Relaxed structures from a DFT study of an adlayer of CHC on Si-terminated NbSi2(10-12)

They can include metastable forms and reference structures, such as a clean host or a free molecule. Learned potentials proposed many of the starting structures, and made any amorphous part.

A slab (C30H15Nb27Si60), relaxed in rev-vdW-DF2 with the first 45 atoms held:
132
Lattice="14.3393 0 0 -4.658 10.7008 0 0 0 25" pbc="T T F"
Si 10.837 1.617 6
Si 6.56 2.243 6.037
Si -0.275 5.184 6
Si 9.787 5.81 6.037
Si 2.952 8.751 6
Si -1.325 9.377 6.037
Si 13.782 0.504 6.487
Si 2.67 4.071 6.487
Si 5.897 7.638 6.487
Nb 8.364 0.541 6.881
Si 4.105 1.081 6.863
Nb 11.592 4.108 6.881
Si 7.332 4.648 6.863
Nb 0.479 7.674 6.881
Si 10.559 8.215 6.863
Nb 0.284 2.986 7.313
Nb 3.511 6.553 7.313
Nb 6.738 10.12 7.313
Nb 1.702 0.082 7.744
Nb 4.929 3.648 7.744
Nb 8.156 7.215 7.744
Si 9.119 3.031 7.763
Si -1.993 6.598 7.763
Si 1.234 10.165 7.763
Si 12.238 1.901 8.138
Si 1.126 5.468 8.138
Si 4.353 9.035 8.138
Si 6.803 2.023 8.588
Si 2.526 2.649 8.626
Si 10.03 5.59 8.588
Si 5.753 6.216 8.626
Si -1.082 9.157 8.588
Si 8.981 9.783 8.626
Si 9.748 0.911 9.076
Si -1.364 4.478 9.076
Si 1.863 8.045 9.076
Nb 4.331 0.947 9.47
Si 0.071 1.487 9.451
Nb 7.558 4.514 9.47
Si 3.298 5.054 9.451
Nb 10.785 8.081 9.47
Si 6.525 8.621 9.451
Nb 10.589 3.393 9.901
Nb -0.523 6.96 9.901
Nb 2.704 10.526 9.901
Nb 11.978 0.521 10.32
Si 5.119 3.448 10.335
Nb 0.878 4.022 10.329
Si 8.353 7.011 10.335
Si -2.782 10.574 10.349
Nb 4.111 7.619 10.4
Si 8.238 2.28 10.655
Si 11.394 5.876 10.748
Si 0.342 9.425 10.773
Si 2.873 2.429 11.091
Si 1.774 6.516 11.096
Si 4.979 10.126 11.105
Si 12.851 3.013 11.227
Si 6.085 6.039 11.245
Si 9.22 9.614 11.227
Si 5.764 1.305 11.513
Si 8.926 4.806 11.623
Si -2.198 8.495 11.597
Nb 0.429 1.332 12.029
Si -0.741 5.435 11.995
Nb 6.861 8.536 12.018
Nb 3.635 4.843 12.1
Si 2.669 9.082 12.147
Si 10.475 1.965 12.269
Nb 6.609 3.71 12.389
Nb 9.811 7.362 12.479
Nb 3.364 0.18 12.556
Nb 7.969 0.886 12.83
Si 1.379 3.733 12.814
Si 12.135 0.177 12.894
Nb -0.019 7.897 12.881
C 2.493 2.243 12.983
Nb 11.077 4.5 13.004
Si 4.264 7.181 13.096
C 5.789 1.487 13.398
Si 7.392 6.194 13.554
Si -3.636 9.675 13.618
Si 5.08 9.842 13.556
C 1.864 8.376 13.745
Si 13.019 2.951 13.8
C 4.981 4.488 13.848
C 13.338 1.13 13.91
Si 8.782 3.364 13.87
C 0.022 5.618 13.915
C 9.952 0.923 13.967
C 9.401 6.097 14.027
C 5.609 8.142 13.978
C 3.139 1.85 14.197
C 0.14 4.082 14.194
Si 1.983 5.76 14.222
Si -1.775 6.398 14.181
C -0.791 9.324 14.243
C 0.2 0.514 14.308
C 2.82 7.429 14.342
C 6.933 7.8 14.33
C 6.368 0.562 14.401
C 6.23 4.904 14.376
Si 4.729 2.723 14.474
C -2.013 9.857 14.598
C 9.401 4.907 14.736
C 9.193 1.787 14.775
Si 0.962 9.606 14.823
H 0.838 1.069 15.009
C 11.725 3.79 15.021
H 7.576 8.424 14.955
H 2.504 1.723 15.08
H 0.483 3.85 15.217
H 6.677 1.052 15.334
H 6.586 4.525 15.346
H 3.206 7.669 15.347
H -2.134 10.392 15.548
H 8.808 1.457 15.748
H 9.724 4.878 15.781
C 2.341 4.97 15.854
C -2.123 6.863 15.917
C 5.274 2.583 16.231
C 11.992 3.381 16.16
C 1.265 9.199 16.58
C 2.641 4.537 16.953
H 12.245 3.042 17.146
C -2.396 7.166 17.066
C 5.598 2.512 17.402
C 1.473 8.87 17.733
H 2.924 4.146 17.909
H -2.616 7.447 18.075
H 5.889 2.432 18.43
H 1.649 8.569 18.745

A slab (C30H15Nb27Si60), relaxed in rev-vdW-DF2 with the first 45 atoms held:
132
Lattice="14.3393 0 0 -4.658 10.7008 0 0 0 25" pbc="T T F"
Si 10.837 1.617 6
Si 6.56 2.243 6.037
Si -0.275 5.184 6
Si 9.787 5.81 6.037
Si 2.952 8.751 6
Si -1.325 9.377 6.037
Si 13.782 0.504 6.487
Si 2.67 4.071 6.487
Si 5.897 7.638 6.487
Nb 8.364 0.541 6.881
Si 4.105 1.081 6.863
Nb 11.592 4.108 6.881
Si 7.332 4.648 6.863
Nb 0.479 7.674 6.881
Si 10.559 8.215 6.863
Nb 0.284 2.986 7.313
Nb 3.511 6.553 7.313
Nb 6.738 10.12 7.313
Nb 1.702 0.082 7.744
Nb 4.929 3.648 7.744
Nb 8.156 7.215 7.744
Si 9.119 3.031 7.763
Si -1.993 6.598 7.763
Si 1.234 10.165 7.763
Si 12.238 1.901 8.138
Si 1.126 5.468 8.138
Si 4.353 9.035 8.138
Si 6.803 2.023 8.588
Si 2.526 2.649 8.626
Si 10.03 5.59 8.588
Si 5.753 6.216 8.626
Si -1.082 9.157 8.588
Si 8.981 9.783 8.626
Si 9.748 0.911 9.076
Si -1.364 4.478 9.076
Si 1.863 8.045 9.076
Nb 4.331 0.947 9.47
Si 0.071 1.487 9.451
Nb 7.558 4.514 9.47
Si 3.298 5.054 9.451
Nb 10.785 8.081 9.47
Si 6.525 8.621 9.451
Nb 10.589 3.393 9.901
Nb -0.523 6.96 9.901
Nb 2.704 10.526 9.901
Si 5.124 3.41 10.333
Nb 0.872 4.037 10.332
Si 8.312 6.977 10.277
Nb 11.998 0.542 10.361
Nb 4.103 7.613 10.354
Si -2.733 10.583 10.391
Si 8.243 2.269 10.665
Si 11.396 5.861 10.71
Si 0.329 9.406 10.791
Si 2.887 2.44 11.076
Si 6.024 5.964 11.127
Si 1.781 6.527 11.098
Si 4.983 10.166 11.12
Si 12.85 3.038 11.234
Si 9.277 9.686 11.168
Si 5.793 1.256 11.525
Si 8.892 4.749 11.621
Si -2.215 8.462 11.729
Nb 0.467 1.383 12.088
Nb 3.652 4.826 12.071
Si -0.737 5.516 12.068
Nb 6.825 8.463 12.072
Si 2.597 9.025 12.054
Si 10.474 1.925 12.275
Nb 6.597 3.705 12.411
Nb 9.657 7.292 12.445
Nb 3.426 0.193 12.6
Nb 8.019 0.842 12.826
Si 1.374 3.788 12.812
Si 12.386 0.177 12.916
Si 4.498 7.329 12.914
C 2.599 2.347 12.961
Nb 11.05 4.533 12.971
Nb 0.044 7.881 12.972
C 8.793 9.224 13.046
Si 7.223 6.201 13.282
C 5.811 1.447 13.408
Si 5.227 9.794 13.599
Si -1.307 3.145 13.817
C 4.995 4.508 13.843
Si -2.234 6.804 13.802
C 2.061 8.365 13.756
Si 8.777 3.3 13.86
C 0.297 5.763 13.854
C 10.021 0.915 13.97
C 13.381 1.33 14.003
C 9.318 5.981 13.958
C 9.735 8.897 14.085
Si -3.329 10.224 14.119
C 3.198 1.952 14.192
C 0.168 4.29 14.224
Si 2.253 5.812 14.153
C 3.147 7.49 14.279
C -0.584 9.413 14.32
C 6.473 0.608 14.438
C 6.222 5.032 14.352
C 0.323 1.031 14.521
Si 4.817 2.758 14.473
C 9.345 4.863 14.731
C 9.241 1.741 14.785
Si 1.21 9.599 14.846
C -1.627 10.128 14.899
C 11.727 3.954 15.021
H 9.369 8.504 15.042
H 0.796 1.839 15.091
H 2.552 1.895 15.069
H 0.547 4.049 15.234
H 6.623 4.712 15.324
H 3.506 7.689 15.303
H 6.725 1.137 15.363
C -2.455 7.121 15.595
H 3.219 0.017 15.807
H 8.866 1.396 15.756
H 9.659 4.871 15.776
C 2.502 5.037 15.817
C 5.36 2.65 16.231
C 12.009 3.6 16.173
C 1.534 9.208 16.604
C -2.583 7.255 16.8
C 2.706 4.611 16.941
H 12.274 3.311 17.172
C 5.693 2.631 17.402
C 1.766 8.914 17.762
H 2.91 4.226 17.919
H -2.669 7.396 17.859
H 5.991 2.595 18.43
H 1.966 8.644 18.779

A slab (C30H15Nb27Si60), relaxed in rev-vdW-DF2 with the first 45 atoms held:
132
Lattice="14.3393 0 0 -4.658 10.7008 0 0 0 25" pbc="T T F"
Si 10.837 1.617 6
Si 6.56 2.243 6.037
Si -0.275 5.184 6
Si 9.787 5.81 6.037
Si 2.952 8.751 6
Si -1.325 9.377 6.037
Si 13.782 0.504 6.487
Si 2.67 4.071 6.487
Si 5.897 7.638 6.487
Nb 8.364 0.541 6.881
Si 4.105 1.081 6.863
Nb 11.592 4.108 6.881
Si 7.332 4.648 6.863
Nb 0.479 7.674 6.881
Si 10.559 8.215 6.863
Nb 0.284 2.986 7.313
Nb 3.511 6.553 7.313
Nb 6.738 10.12 7.313
Nb 1.702 0.082 7.744
Nb 4.929 3.648 7.744
Nb 8.156 7.215 7.744
Si 9.119 3.031 7.763
Si -1.993 6.598 7.763
Si 1.234 10.165 7.763
Si 12.238 1.901 8.138
Si 1.126 5.468 8.138
Si 4.353 9.035 8.138
Si 6.803 2.023 8.588
Si 2.526 2.649 8.626
Si 10.03 5.59 8.588
Si 5.753 6.216 8.626
Si -1.082 9.157 8.588
Si 8.981 9.783 8.626
Si 9.748 0.911 9.076
Si -1.364 4.478 9.076
Si 1.863 8.045 9.076
Nb 4.331 0.947 9.47
Si 0.071 1.487 9.451
Nb 7.558 4.514 9.47
Si 3.298 5.054 9.451
Nb 10.785 8.081 9.47
Si 6.525 8.621 9.451
Nb 10.589 3.393 9.901
Nb -0.523 6.96 9.901
Nb 2.704 10.526 9.901
Si 5.107 3.421 10.325
Nb 0.87 4.032 10.341
Si 8.299 7.003 10.317
Nb 4.118 7.602 10.278
Nb 11.986 0.524 10.371
Si -2.736 10.585 10.398
Si 8.25 2.245 10.681
Si 11.4 5.854 10.713
Si 0.339 9.395 10.781
Si 2.874 2.463 11.103
Si 1.776 6.556 11.093
Si 6.047 6.018 11.247
Si 9.296 9.696 11.183
Si 4.947 10.13 11.177
Si 12.811 3.018 11.27
Si 5.793 1.256 11.548
Si 8.876 4.723 11.625
Si -0.793 5.4 11.824
Si -2.139 8.447 11.777
Nb 6.875 8.504 12.037
Nb 0.464 1.413 12.089
Nb 3.66 4.855 12.092
Si 2.524 9.026 12.169
Si 10.44 1.817 12.361
Nb 6.577 3.682 12.374
Nb 9.811 7.284 12.438
Nb 3.382 0.224 12.612
Si 4.24 7.412 12.823
Si 12.425 0.201 12.899
Nb 7.973 0.778 12.869
Si 1.331 3.939 12.892
C 2.502 2.436 13.01
Nb 10.999 4.494 12.984
Nb 0.17 7.88 12.984
C 8.74 9.158 13.049
C 5.776 1.335 13.458
Si 7.25 6.168 13.526
C -0.531 5.755 13.627
Si 2.231 6.323 13.721
Si 8.727 3.315 13.818
C 4.958 4.392 13.842
Si -1.339 3.119 13.871
C 9.227 5.986 13.906
Si -2.143 6.777 13.943
C 5.485 8.272 13.926
C 13.376 1.33 14.026
C 9.978 0.891 14.083
C 9.721 8.878 14.063
Si -3.39 10.233 14.075
C 3.119 1.948 14.197
C 0.014 4.438 14.212
C 6.746 7.779 14.301
C 6.177 4.871 14.379
C -0.681 9.363 14.352
Si 4.721 9.874 14.41
C 6.479 0.501 14.493
Si 4.777 2.647 14.469
C 0.297 1.03 14.563
C 9.311 4.864 14.697
C 9.199 1.821 14.798
Si 1.061 9.556 14.852
C -1.727 10.112 14.877
C 11.624 3.869 15.039
C 1.513 7.844 15.035
H 7.369 8.34 15.006
H 9.409 8.458 15.028
H 2.499 1.858 15.088
H 0.754 1.828 15.162
H 0.348 4.466 15.263
H 6.748 1.039 15.409
H 6.548 4.513 15.353
C 2.228 6.796 15.483
H 9.607 4.902 15.747
C -2.413 7.097 15.725
H 3.111 0.014 15.776
H 8.795 1.564 15.787
C 11.895 3.507 16.192
C 4.201 9.771 16.171
C 5.226 2.558 16.253
H 2.801 6.701 16.411
C -2.676 7.27 16.903
H 12.135 3.198 17.191
C 3.836 9.655 17.329
C 5.43 2.575 17.454
H -2.88 7.435 17.941
H 3.518 9.549 18.346
H 5.619 2.585 18.508

A slab (C36H18Nb27Si60), relaxed in rev-vdW-DF2 with the first 45 atoms held:
141
Lattice="14.3393 0 0 -4.658 10.7008 0 0 0 25" pbc="T T F"
Si 10.837 1.617 6
Si 6.56 2.243 6.037
Si -0.275 5.184 6
Si 9.787 5.81 6.037
Si 2.952 8.751 6
Si -1.325 9.377 6.037
Si 13.782 0.504 6.487
Si 2.67 4.071 6.487
Si 5.897 7.638 6.487
Nb 8.364 0.541 6.881
Si 4.105 1.081 6.863
Nb 11.592 4.108 6.881
Si 7.332 4.648 6.863
Nb 0.479 7.674 6.881
Si 10.559 8.215 6.863
Nb 0.284 2.986 7.313
Nb 3.511 6.553 7.313
Nb 6.738 10.12 7.313
Nb 1.702 0.082 7.744
Nb 4.929 3.648 7.744
Nb 8.156 7.215 7.744
Si 9.119 3.031 7.763
Si -1.993 6.598 7.763
Si 1.234 10.165 7.763
Si 12.238 1.901 8.138
Si 1.126 5.468 8.138
Si 4.353 9.035 8.138
Si 6.803 2.023 8.588
Si 2.526 2.649 8.626
Si 10.03 5.59 8.588
Si 5.753 6.216 8.626
Si -1.082 9.157 8.588
Si 8.981 9.783 8.626
Si 9.748 0.911 9.076
Si -1.364 4.478 9.076
Si 1.863 8.045 9.076
Nb 4.331 0.947 9.47
Si 0.071 1.487 9.451
Nb 7.558 4.514 9.47
Si 3.298 5.054 9.451
Nb 10.785 8.081 9.47
Si 6.525 8.621 9.451
Nb 10.589 3.393 9.901
Nb -0.523 6.96 9.901
Nb 2.704 10.526 9.901
Nb 4.112 7.619 10.348
Si -2.792 10.555 10.347
Nb 11.994 0.455 10.383
Si 5.145 3.438 10.386
Nb 0.871 4.013 10.357
Si 8.29 7.032 10.366
Si 8.195 2.35 10.718
Si 0.294 9.428 10.732
Si 11.409 5.853 10.788
Si 2.866 2.42 11.149
Si 9.314 9.568 11.141
Si 5.989 5.978 11.18
Si 1.757 6.549 11.173
Si 4.946 10.144 11.203
Si 12.798 2.955 11.301
Si 5.708 1.277 11.574
Si 8.974 4.94 11.561
Si -2.167 8.471 11.601
Si 10.296 1.788 11.817
Si 2.431 8.942 11.823
Nb 0.393 1.341 12.025
Si -0.782 5.407 11.972
Nb 3.606 4.859 12.079
Nb 6.696 8.412 12.165
Nb 3.318 0.116 12.519
Nb 9.772 7.376 12.479
Nb 6.675 3.774 12.562
Nb 7.908 0.888 12.833
Nb 0.133 7.919 12.832
Si 1.416 3.72 12.854
Nb 11.117 4.369 13.048
Si 4.4 7.323 12.973
Si 12.289 0.033 13.059
C 2.326 2.04 13.055
C 8.345 5.539 13.268
C 5.913 1.786 13.397
C -2.675 8.955 13.376
C 10.243 1.966 13.628
C 2.138 8.88 13.62
C 8.011 8.395 13.702
C 4.706 4.36 13.848
C 13.917 0.312 13.924
Si -1.169 3.145 13.942
C 0.024 5.825 13.875
Si 2.084 6.082 14.014
Si 6.832 6.443 14.023
Si 5.097 10.078 14.04
C 11.027 0.831 14.222
C 3.058 1.607 14.227
C 0.248 4.35 14.2
C 9.162 4.785 14.228
Si -1.832 6.324 14.22
C 2.961 7.787 14.201
C -1.754 8.133 14.23
C -0.237 1.622 14.361
Si 8.857 2.919 14.406
C 6.389 0.88 14.486
Si 4.547 2.622 14.528
C 5.828 4.895 14.472
Si -4.021 9.628 14.464
Si 0.85 9.954 14.466
C 9.084 8.256 14.552
H 2.492 1.274 15.107
H 0.594 1.835 15.051
H 0.612 4.194 15.231
H -1.493 8.565 15.209
H 11.35 0.927 15.271
C 11.84 3.75 15.294
C 11.818 5.067 15.324
H 9.177 5.19 15.258
H 3.242 7.912 15.256
H 6.191 4.493 15.434
H 9.114 7.53 15.369
H 6.66 1.31 15.454
C 2.377 5.475 15.738
C 7.111 6.765 15.843
C 4.955 9.477 15.763
H 11.428 3.007 15.983
C -3.322 10.005 16.125
C 8.807 2.54 16.195
C 0.658 9.278 16.16
C 4.93 2.593 16.326
C 2.682 5.13 16.866
C 4.807 9.203 16.942
C 7.22 6.766 17.057
C 0.547 8.728 17.241
C -2.893 10.302 17.225
C 8.738 2.259 17.378
C 5.092 2.544 17.531
H 2.969 4.805 17.845
H 4.682 8.932 17.97
H 7.329 6.806 18.122
H 0.449 8.234 18.187
H -2.49 10.563 18.183
H 8.683 1.993 18.415
H 5.26 2.5 18.588

A slab (C36H18Nb27Si60), relaxed in rev-vdW-DF2 with the first 45 atoms held:
141
Lattice="14.3393 0 0 -4.658 10.7008 0 0 0 25" pbc="T T F"
Si 10.837 1.617 6
Si 6.56 2.243 6.037
Si -0.275 5.184 6
Si 9.787 5.81 6.037
Si 2.952 8.751 6
Si -1.325 9.377 6.037
Si 13.782 0.504 6.487
Si 2.67 4.071 6.487
Si 5.897 7.638 6.487
Nb 8.364 0.541 6.881
Si 4.105 1.081 6.863
Nb 11.592 4.108 6.881
Si 7.332 4.648 6.863
Nb 0.479 7.674 6.881
Si 10.559 8.215 6.863
Nb 0.284 2.986 7.313
Nb 3.511 6.553 7.313
Nb 6.738 10.12 7.313
Nb 1.702 0.082 7.744
Nb 4.929 3.648 7.744
Nb 8.156 7.215 7.744
Si 9.119 3.031 7.763
Si -1.993 6.598 7.763
Si 1.234 10.165 7.763
Si 12.238 1.901 8.138
Si 1.126 5.468 8.138
Si 4.353 9.035 8.138
Si 6.803 2.023 8.588
Si 2.526 2.649 8.626
Si 10.03 5.59 8.588
Si 5.753 6.216 8.626
Si -1.082 9.157 8.588
Si 8.981 9.783 8.626
Si 9.748 0.911 9.076
Si -1.364 4.478 9.076
Si 1.863 8.045 9.076
Nb 4.331 0.947 9.47
Si 0.071 1.487 9.451
Nb 7.558 4.514 9.47
Si 3.298 5.054 9.451
Nb 10.785 8.081 9.47
Si 6.525 8.621 9.451
Nb 10.589 3.393 9.901
Nb -0.523 6.96 9.901
Nb 2.704 10.526 9.901
Si 8.342 6.998 10.338
Si -2.809 10.563 10.322
Nb 11.98 0.483 10.372
Si 5.144 3.451 10.418
Nb 0.89 4.027 10.358
Nb 4.104 7.638 10.415
Si 11.465 5.887 10.716
Si 0.283 9.411 10.743
Si 8.159 2.3 10.776
Si 2.895 2.481 11.166
Si 5.949 5.974 11.168
Si 1.712 6.608 11.191
Si 9.242 9.539 11.183
Si 12.841 2.946 11.301
Si 4.968 10.141 11.293
Si 9.038 4.843 11.443
Si -2.12 8.473 11.528
Si 5.705 1.252 11.621
Si 2.461 9.055 11.809
Si 10.262 1.821 11.936
Nb 3.54 4.963 12.049
Si -0.735 5.381 11.984
Nb 0.439 1.318 12.071
Nb 6.89 8.361 12.075
Nb 3.332 0.161 12.473
Nb 9.851 7.275 12.475
Nb 6.673 3.856 12.567
Nb 11.172 4.404 12.84
Nb 7.874 0.82 12.918
Si 1.497 3.667 12.919
Si 12.111 0.012 13.005
Si 4.048 7.326 13.139
Nb 0.303 8.044 13.079
C 2.272 1.879 13.17
C 8.916 5.171 13.221
C -2.713 8.878 13.264
C 2.04 9.337 13.562
C 13.768 0.224 13.829
C 9.984 1.855 13.802
C -0.003 5.736 13.771
C 8.008 7.563 13.814
Si -1.199 3.1 13.884
C 5.556 8.433 13.901
C 6.561 2.5 14.043
Si 1.963 6.118 13.961
C 3.37 1.809 14.119
Si 4.541 3.334 14.094
C -1.758 8.06 14.071
C 0.258 4.283 14.231
C 2.491 8.071 14.18
C 10.873 0.698 14.296
C -0.351 1.525 14.342
Si 6.845 6.047 14.285
Si -1.807 6.196 14.313
Si 10.163 9.488 14.319
Si 0.739 10.571 14.254
Si 4.854 10.098 14.448
C 9.559 4.865 14.461
C 5.387 7.212 14.636
C 9.061 7.986 14.612
C 6.532 1.322 14.769
Si 10.005 3.216 14.981
H 3.143 1.406 15.122
H 0.463 1.673 15.072
H -1.53 8.52 15.051
H 11.444 0.901 15.217
H 9.719 5.652 15.204
H 0.564 4.19 15.287
H 2.584 8.109 15.277
H 4.853 7.194 15.603
H 9.299 7.454 15.551
H 6.924 1.257 15.794
C 2.151 5.826 15.771
C 4.664 3.665 15.896
C 0.43 9.685 15.856
C -3.4 9.931 15.932
C 7.339 5.664 16.032
C -1.968 5.959 16.134
C 4.338 9.952 16.211
C 10.441 2.851 16.689
C 0.295 8.914 16.793
C 2.209 5.719 16.982
C -2.901 10.338 16.965
C 4.784 3.734 17.105
C 7.687 5.557 17.195
C -2.174 5.811 17.327
C 3.906 9.845 17.347
H 0.136 8.213 17.589
C 10.665 2.48 17.825
H -2.436 10.685 17.866
H 2.291 5.592 18.042
H 4.91 3.841 18.162
H 7.99 5.43 18.215
H 3.524 9.754 18.343
H -2.359 5.663 18.371
H 10.869 2.152 18.825

A slab (C36H18Nb27Si60), relaxed in rev-vdW-DF2 with the first 45 atoms held:
141
Lattice="14.3393 0 0 -4.658 10.7008 0 0 0 25" pbc="T T F"
Si 10.837 1.617 6
Si 6.56 2.243 6.037
Si -0.275 5.184 6
Si 9.787 5.81 6.037
Si 2.952 8.751 6
Si -1.325 9.377 6.037
Si 13.782 0.504 6.487
Si 2.67 4.071 6.487
Si 5.897 7.638 6.487
Nb 8.364 0.541 6.881
Si 4.105 1.081 6.863
Nb 11.592 4.108 6.881
Si 7.332 4.648 6.863
Nb 0.479 7.674 6.881
Si 10.559 8.215 6.863
Nb 0.284 2.986 7.313
Nb 3.511 6.553 7.313
Nb 6.738 10.12 7.313
Nb 1.702 0.082 7.744
Nb 4.929 3.648 7.744
Nb 8.156 7.215 7.744
Si 9.119 3.031 7.763
Si -1.993 6.598 7.763
Si 1.234 10.165 7.763
Si 12.238 1.901 8.138
Si 1.126 5.468 8.138
Si 4.353 9.035 8.138
Si 6.803 2.023 8.588
Si 2.526 2.649 8.626
Si 10.03 5.59 8.588
Si 5.753 6.216 8.626
Si -1.082 9.157 8.588
Si 8.981 9.783 8.626
Si 9.748 0.911 9.076
Si -1.364 4.478 9.076
Si 1.863 8.045 9.076
Nb 4.331 0.947 9.47
Si 0.071 1.487 9.451
Nb 7.558 4.514 9.47
Si 3.298 5.054 9.451
Nb 10.785 8.081 9.47
Si 6.525 8.621 9.451
Nb 10.589 3.393 9.901
Nb -0.523 6.96 9.901
Nb 2.704 10.526 9.901
Nb 0.877 4.026 10.345
Nb 4.101 7.619 10.343
Si -2.805 10.568 10.342
Nb 11.987 0.46 10.366
Si 5.148 3.449 10.387
Si 8.325 7.034 10.37
Si 8.188 2.316 10.723
Si 11.426 5.902 10.73
Si 0.291 9.425 10.748
Si 1.757 6.535 11.141
Si 2.872 2.439 11.158
Si 6 5.994 11.215
Si 9.263 9.555 11.165
Si 4.962 10.112 11.203
Si 12.816 2.963 11.283
Si 8.969 4.885 11.488
Si 5.73 1.3 11.573
Si -2.145 8.5 11.556
Si 10.32 1.809 11.825
Si 2.44 8.945 11.845
Nb 0.39 1.343 12.04
Si -0.775 5.395 11.957
Nb 3.63 4.876 12.088
Nb 6.788 8.371 12.146
Nb 3.306 0.124 12.525
Nb 6.675 3.765 12.543
Nb 9.849 7.351 12.515
Nb 7.941 0.868 12.888
Si 1.408 3.721 12.85
Nb 11.083 4.423 12.869
Si 4.433 7.45 12.948
Nb 0.105 7.874 12.863
Si 12.225 0.054 13.007
C 2.305 2.037 13.071
C 8.83 5.31 13.327
C -2.723 8.931 13.318
C 5.932 1.773 13.403
C 10.131 1.895 13.63
C 2.072 8.797 13.631
C 4.81 4.482 13.825
C 0.001 5.8 13.83
C 7.965 7.969 13.85
C 13.837 0.298 13.889
Si -1.245 3.15 13.881
Si 2.084 6.049 14.03
C -1.837 8.067 14.14
Si 5.147 9.98 14.086
C 10.981 0.81 14.21
C 3.097 1.673 14.222
C 0.218 4.332 14.19
C 2.963 7.755 14.203
C -0.32 1.618 14.345
Si 7.331 6.202 14.306
C 9.539 4.605 14.447
Si -1.863 6.192 14.351
Si -4.091 9.613 14.404
C 6.368 0.829 14.475
Si 4.587 2.715 14.487
C 5.969 4.933 14.49
Si 0.795 9.927 14.455
Si 8.882 2.874 14.57
C 9.125 8.148 14.605
H 0.504 1.819 15.047
H 2.577 1.305 15.118
H -1.628 8.486 15.143
H 11.359 0.957 15.233
H 0.54 4.183 15.236
H 3.267 7.894 15.252
H 9.723 5.163 15.37
H 6.625 1.243 15.454
H 6.226 4.463 15.456
H 9.365 7.504 15.464
C 5.292 9.184 15.73
C 2.346 5.428 15.75
C -3.339 10.016 16.038
C 7.73 6.16 16.138
C 0.572 9.236 16.134
C -2.018 5.9 16.166
C 8.839 2.256 16.289
C 5.007 2.669 16.278
C 5.396 8.652 16.823
C 2.629 5.072 16.88
C -2.856 10.315 17.114
C 0.438 8.63 17.183
C -2.221 5.643 17.34
C 7.867 6.097 17.346
C 8.828 1.761 17.402
C 5.219 2.634 17.476
H 5.506 8.159 17.766
H 2.889 4.742 17.865
H -2.401 10.578 18.048
H 0.309 8.077 18.091
H 8.823 1.302 18.37
H 11.939 5.412 18.371
H 8.014 6.046 18.406
H 5.433 2.599 18.525

A slab (C36H18Nb27Si60), relaxed in rev-vdW-DF2 with the first 45 atoms held:
141
Lattice="14.3393 0 0 -4.658 10.7008 0 0 0 25" pbc="T T F"
Si 10.837 1.617 6
Si 6.56 2.243 6.037
Si -0.275 5.184 6
Si 9.787 5.81 6.037
Si 2.952 8.751 6
Si -1.325 9.377 6.037
Si 13.782 0.504 6.487
Si 2.67 4.071 6.487
Si 5.897 7.638 6.487
Nb 8.364 0.541 6.881
Si 4.105 1.081 6.863
Nb 11.592 4.108 6.881
Si 7.332 4.648 6.863
Nb 0.479 7.674 6.881
Si 10.559 8.215 6.863
Nb 0.284 2.986 7.313
Nb 3.511 6.553 7.313
Nb 6.738 10.12 7.313
Nb 1.702 0.082 7.744
Nb 4.929 3.648 7.744
Nb 8.156 7.215 7.744
Si 9.119 3.031 7.763
Si -1.993 6.598 7.763
Si 1.234 10.165 7.763
Si 12.238 1.901 8.138
Si 1.126 5.468 8.138
Si 4.353 9.035 8.138
Si 6.803 2.023 8.588
Si 2.526 2.649 8.626
Si 10.03 5.59 8.588
Si 5.753 6.216 8.626
Si -1.082 9.157 8.588
Si 8.981 9.783 8.626
Si 9.748 0.911 9.076
Si -1.364 4.478 9.076
Si 1.863 8.045 9.076
Nb 4.331 0.947 9.47
Si 0.071 1.487 9.451
Nb 7.558 4.514 9.47
Si 3.298 5.054 9.451
Nb 10.785 8.081 9.47
Si 6.525 8.621 9.451
Nb 10.589 3.393 9.901
Nb -0.523 6.96 9.901
Nb 2.704 10.526 9.901
Si 8.342 6.997 10.339
Si -2.809 10.563 10.322
Nb 11.98 0.483 10.372
Si 5.144 3.451 10.418
Nb 0.89 4.027 10.358
Nb 4.104 7.638 10.415
Si 11.465 5.887 10.716
Si 0.283 9.411 10.743
Si 8.159 2.3 10.775
Si 2.895 2.482 11.166
Si 5.949 5.973 11.168
Si 1.712 6.608 11.191
Si 9.242 9.538 11.183
Si 12.842 2.946 11.301
Si 4.968 10.141 11.293
Si 9.038 4.842 11.444
Si -2.12 8.473 11.528
Si 5.705 1.252 11.621
Si 2.461 9.056 11.809
Si 10.262 1.821 11.936
Nb 3.541 4.963 12.048
Si -0.735 5.381 11.984
Nb 0.439 1.318 12.071
Nb 6.89 8.361 12.075
Nb 3.332 0.161 12.473
Nb 9.851 7.275 12.475
Nb 6.673 3.857 12.567
Nb 11.173 4.404 12.841
Nb 7.874 0.82 12.918
Si 1.497 3.667 12.918
Si 12.112 0.012 13.005
Si 4.048 7.327 13.139
Nb 0.303 8.044 13.078
C 2.273 1.879 13.17
C 8.917 5.17 13.223
C -2.712 8.877 13.265
C 2.04 9.337 13.562
C 13.768 0.224 13.829
C 9.986 1.856 13.802
C -0.002 5.736 13.77
C 8.008 7.563 13.814
Si -1.198 3.1 13.883
C 5.555 8.432 13.902
C 6.562 2.5 14.043
Si 1.964 6.118 13.961
C 3.37 1.81 14.119
Si 4.542 3.334 14.095
C -1.758 8.06 14.072
C 0.259 4.283 14.23
C 2.491 8.071 14.18
C 10.873 0.697 14.295
C -0.35 1.525 14.342
Si 6.845 6.046 14.286
Si -1.806 6.196 14.315
Si 10.163 9.488 14.32
Si 0.739 10.572 14.253
Si 4.855 10.098 14.448
C 9.562 4.864 14.462
C 5.387 7.211 14.638
C 9.061 7.985 14.612
C 6.532 1.322 14.769
Si 10.007 3.216 14.982
H 3.144 1.406 15.122
H 0.464 1.673 15.071
H -1.529 8.521 15.051
H 11.445 0.9 15.216
H 9.721 5.651 15.206
H 0.566 4.191 15.286
H 2.584 8.109 15.277
H 4.853 7.193 15.604
H 9.298 7.454 15.551
H 6.924 1.255 15.793
C 2.153 5.826 15.771
C 4.665 3.663 15.897
C 0.428 9.689 15.857
C -3.401 9.93 15.933
C 7.34 5.664 16.032
C -1.96 5.963 16.137
C 4.336 9.958 16.21
C 10.475 2.848 16.681
C 0.293 8.925 16.8
C 2.213 5.718 16.98
C -2.905 10.344 16.965
C 4.787 3.729 17.106
C 7.687 5.558 17.196
C -2.15 5.816 17.332
C 3.896 9.865 17.344
H 0.132 8.229 17.601
C 10.731 2.471 17.808
H -2.443 10.695 17.865
H 2.296 5.59 18.041
H 4.916 3.835 18.163
H 7.989 5.431 18.216
H 3.505 9.787 18.338
H -2.324 5.672 18.379
H 10.967 2.133 18.797
